Relaxed surfaces of Ca3PdN (Pnma)

Miller indices refer to the conventional cell with roughly a = 6.8 Å, b = 9.5 Å, c = 6.7 Å. A slab's termination, or an adsorbate's site, needn't be the most stable one. Unless it was free, the lattice is the bulk crystal's, which may come from another functional.

A (100) slab (24 Ca, 8 N and 8 Pd atoms), relaxed in r2SCAN:
40
Lattice="6.7166 0 0 0 9.5601 0 0 0 28.0668" pbc="T T F"
Ca 1.422 0.123 7.707
Ca 1.422 4.657 7.707
Ca 3.855 2.39 8.639
N 3.235 0.08 9.032
N 3.235 4.7 9.032
Ca 3.313 7.17 9.006
Pd 0.285 7.17 9.16
Pd 0.167 2.39 9.269
Ca 5.317 4.914 10.292
Ca 5.317 9.426 10.292
Ca 1.919 0.291 10.956
Ca 1.919 4.489 10.956
Pd 3.352 7.17 12.134
Ca 6.275 2.39 12.333
Ca 0.256 7.17 12.288
N 6.633 0.022 12.356
N 6.633 4.758 12.356
Pd 3.222 2.39 12.662
Ca 4.695 5.047 13.753
Ca 4.695 9.294 13.753
Ca 1.337 0.267 14.314
Ca 1.337 4.514 14.314
Pd 6.581 7.17 15.404
N 3.274 4.802 15.711
Ca 2.916 7.17 15.734
N 3.274 9.538 15.711
Ca 3.614 2.39 15.779
Pd 6.71 2.39 15.933
Ca 5.277 5.071 17.11
Ca 5.277 9.269 17.11
Ca 1.958 0.134 17.774
Ca 1.958 4.646 17.774
Pd 3.525 7.17 18.797
Pd 3.644 2.39 18.907
N 6.593 4.86 19.035
N 6.593 9.48 19.035
Ca 6.671 2.39 19.061
Ca 0.497 7.17 19.428
Ca 4.78 4.903 20.36
Ca 4.78 9.437 20.36

A (010) slab (24 Ca, 8 N and 8 Pd atoms), relaxed in r2SCAN with the first 20 atoms held:
40
Lattice="6.7166 0 0 0 6.7517 0 0 0 32.0136" pbc="T T F"
Ca 0.36 0.055 12.29
Pd 6.686 3.229 12.29
Ca 2.998 3.43 12.29
Pd 3.389 6.605 12.29
Ca 4.809 1.46 14.417
Ca 5.265 4.835 14.417
N 0 0 14.68
N 3.358 3.376 14.68
Ca 1.451 1.916 14.943
Ca 1.907 5.292 14.943
Pd 3.328 0.147 17.07
Ca 3.718 3.321 17.07
Pd 0.03 3.523 17.07
Ca 6.357 6.697 17.07
Ca 1.451 1.916 19.197
Ca 1.907 5.292 19.197
N 0 0 19.46
N 3.358 3.376 19.46
Ca 4.809 1.46 19.724
Ca 5.265 4.835 19.724
Ca 3.637 3.332 7.572
Ca 6.437 6.708 7.572
Pd 3.427 0.089 7.845
Pd 6.648 3.465 7.845
Ca 1.48 1.884 9.718
Ca 1.878 5.26 9.718
N 0.012 0 9.851
N 3.347 3.376 9.851
Ca 4.842 1.49 10.126
Ca 5.233 4.866 10.126
Ca 0.356 0.041 21.849
Ca 3.002 3.417 21.849
Pd 6.688 3.305 21.978
Pd 3.387 6.681 21.978
N 0.045 0.004 24.146
Ca 4.998 1.655 24.084
N 3.313 3.379 24.146
Ca 5.077 5.031 24.084
Ca 1.644 1.729 24.508
Ca 1.714 5.105 24.508

A (101) slab (36 Ca, 12 N and 12 Pd atoms), relaxed in r2SCAN with the first 20 atoms held:
60
Lattice="9.5236 0 0 0 9.5601 0 0 0 27.3722" pbc="T T F"
Pd 2.36 2.39 12.272
Pd 7.079 2.39 12.315
Ca 4.501 0.263 12.397
Ca 4.501 4.517 12.397
Ca 0.385 5.043 12.396
Ca 0.385 9.297 12.396
Pd 2.526 7.17 12.522
Pd 7.331 7.17 12.479
Ca 7.216 0.263 14.455
Ca 7.216 4.517 14.455
Ca 5.052 7.17 14.484
Ca 0.367 2.39 14.561
N 0.075 0 14.778
N 4.836 0 14.778
N 0.075 4.78 14.778
N 4.836 4.78 14.778
Ca 9.306 7.17 14.994
Ca 4.621 2.39 15.071
Ca 2.457 5.043 15.1
Ca 2.457 9.297 15.1
Ca 9.317 0.231 7.693
Ca 9.317 4.549 7.693
Ca 5.059 5.028 7.706
Ca 5.059 9.312 7.706
Pd 2.217 2.39 7.856
Pd 7.233 2.39 8.016
Pd 2.637 7.17 7.961
Pd 7.212 7.17 8.1
Ca 2.432 0.225 9.754
Ca 2.432 4.555 9.754
Ca 0.275 7.17 9.799
Ca 5.042 2.39 9.866
N 4.816 0.007 9.972
N 0.056 4.799 9.967
N 4.816 4.774 9.972
N 0.056 9.541 9.967
Ca 9.405 2.39 10.248
Ca 4.567 7.17 10.239
Ca 7.2 4.997 10.298
Ca 7.2 9.343 10.298
Pd 7.114 2.39 17.111
Ca 9.266 0.258 17.162
Pd 2.362 2.39 17.227
Ca 9.266 4.522 17.162
Ca 5.213 5.028 17.151
Ca 5.213 9.312 17.151
Pd 2.541 7.17 17.327
Pd 7.296 7.17 17.337
Ca 2.479 0.031 19.259
Ca 2.479 4.749 19.259
Ca 4.91 2.39 19.366
N 4.899 4.799 19.439
Ca 0.099 7.17 19.37
N 4.899 9.541 19.439
N 0.055 0.037 19.451
N 0.055 4.744 19.451
Ca 4.817 7.17 19.745
Ca 0.095 2.39 19.811
Ca 7.238 4.817 19.964
Ca 7.238 9.523 19.964
